Relaxed surfaces of BiN9 (P-1)

Miller indices refer to the conventional cell with roughly a = 6.5 Å, b = 6.8 Å, c = 7.0 Å, alpha = 81.7°, beta = 67.5°, gamma = 83.0°. A slab's termination, or an adsorbate's site, needn't be the most stable one. Unless it was free, the lattice is the bulk crystal's, which may come from another functional.

A (100) slab (4 Bi and 36 N atoms), relaxed in r2SCAN+rVV10:
40
Lattice="6.8953 0 0 -1.1156 6.7412 0 0 0 25.2962" pbc="T T F"
N 4.234 1.689 7.201
N 1.037 4.247 7.408
N 3.47 1.914 8.015
N 1.832 4.897 8.033
N 5.62 6.276 8.194
Bi 0.172 2.529 8.632
N 5.5 5.214 8.581
N 2.599 5.516 8.626
N 2.678 2.156 8.904
N 5.354 4.081 8.984
N 5.321 1.745 10.376
N 1.023 3.499 10.509
Bi 3.57 3.36 10.727
N 5.217 0.62 10.804
N 0.381 6.717 10.855
N 4.015 6.307 11.232
N 0.208 3.828 11.346
N 2.123 0.736 11.426
N 2.777 1.565 12.023
N -0.571 4.13 12.115
N -0.091 1.298 13.181
N 3.456 3.863 13.273
N 4.11 4.692 13.87
N 6.025 1.6 13.951
N 1.103 5.862 14.064
N 4.737 5.453 14.441
N 1.016 4.808 14.492
Bi 2.663 2.067 14.569
N 5.21 1.928 14.787
N 0.913 3.683 14.92
N 0.879 1.347 16.312
N 3.555 3.271 16.392
N 0.733 0.214 16.716
Bi 6.062 2.898 16.664
N 2.519 6.653 16.67
N -0.503 5.893 17.102
N 4.401 0.531 17.263
N 2.764 3.514 17.281
N 5.196 1.18 17.888
N 1.999 3.739 18.095

A (100) slab (4 Bi and 36 N atoms), relaxed in r2SCAN+rVV10 with the first 20 atoms held:
40
Lattice="6.8953 0 0 -1.1156 6.7412 0 0 0 24.9987" pbc="T T F"
N 4.29 1.704 10.086
N 1.062 4.262 10.144
N 1.737 5.067 10.744
N 3.511 1.961 10.861
N 5.628 6.292 10.974
N 2.373 5.803 11.313
Bi 0.207 2.525 11.397
N 5.514 5.234 11.362
N 2.701 2.242 11.709
N 5.38 4.109 11.758
N 5.299 1.757 13.24
N 1.082 3.623 13.29
N 5.165 0.632 13.637
Bi 3.577 3.341 13.602
N 1.411 0.063 13.686
N 3.936 6.315 14.024
N 0.272 3.904 14.138
N 2.047 0.799 14.254
N 2.722 1.604 14.854
N -0.506 4.161 14.912
N 2.576 2.084 6.597
N 2.742 0.976 7.025
N 1.802 6.645 7.4
N 5.529 3.611 7.636
N 6.541 0.183 7.838
Bi 1.51 3.716 7.807
N 4.529 3.896 8.119
N 0.182 1.014 8.392
N 3.519 4.211 8.681
N 0.766 1.891 9.015
N 3.018 3.975 15.984
N 0.265 1.654 16.318
N 3.601 4.851 16.607
N 6.15 1.969 16.88
Bi 2.274 2.149 17.191
N 4.138 5.683 17.161
N 5.15 2.254 17.363
N 0.866 5.961 17.598
N 1.042 4.889 17.974
N 1.207 3.781 18.402

A (100) slab (6 Bi and 54 N atoms), relaxed in r2SCAN+rVV10 with the first 24 atoms held:
60
Lattice="6.8953 0 0 -1.1156 6.7412 0 0 0 31.3065" pbc="T T F"
N 2.722 1.604 11.998
N -0.506 4.161 12.056
N -0.155 1.266 13.24
N 3.512 3.824 13.298
N 4.186 4.629 13.898
N 5.961 1.523 14.015
N 1.182 5.854 14.128
N 1.068 4.796 14.516
N 4.823 5.365 14.467
Bi 2.657 2.087 14.551
N 5.151 1.804 14.863
N 0.934 3.671 14.912
N 0.854 1.319 16.394
N 3.532 3.186 16.443
N 0.72 0.194 16.791
Bi 6.026 2.903 16.756
N 2.745 6.366 16.84
N -0.51 5.877 17.178
N 2.722 3.467 17.292
N 4.497 0.361 17.408
N 5.171 1.166 18.008
N 1.943 3.724 18.066
N 2.294 0.829 19.251
N 5.961 3.386 19.309
N 4.284 1.682 7.179
N 1.057 4.203 7.343
N 3.518 1.907 7.991
N 1.846 4.874 7.956
N 5.641 6.248 8.133
N 5.521 5.191 8.533
N 2.606 5.513 8.534
Bi 0.204 2.512 8.599
N 2.723 2.152 8.876
N 5.378 4.062 8.95
N 5.34 1.742 10.381
N 1.069 3.531 10.434
Bi 3.601 3.354 10.701
N 1.431 0.032 10.817
N 5.207 0.618 10.802
N 3.98 6.303 11.222
N 0.262 3.856 11.28
N 2.062 0.782 11.398
N -0.274 4.208 19.909
N 1.526 1.134 20.026
N 3.588 5.428 20.085
N 3.476 4.372 20.504
N 0.357 4.958 20.489
Bi 5.082 1.636 20.605
N 0.719 1.459 20.873
N 3.343 3.248 20.925
N 3.305 0.928 22.357
N 5.96 2.838 22.43
Bi 1.584 2.478 22.707
N 4.961 6.219 22.772
N 2.046 6.54 22.773
N 1.927 5.483 23.174
N 5.165 3.083 23.315
N 6.837 0.117 23.351
N 0.731 0.787 23.964
N 4.399 3.308 24.127
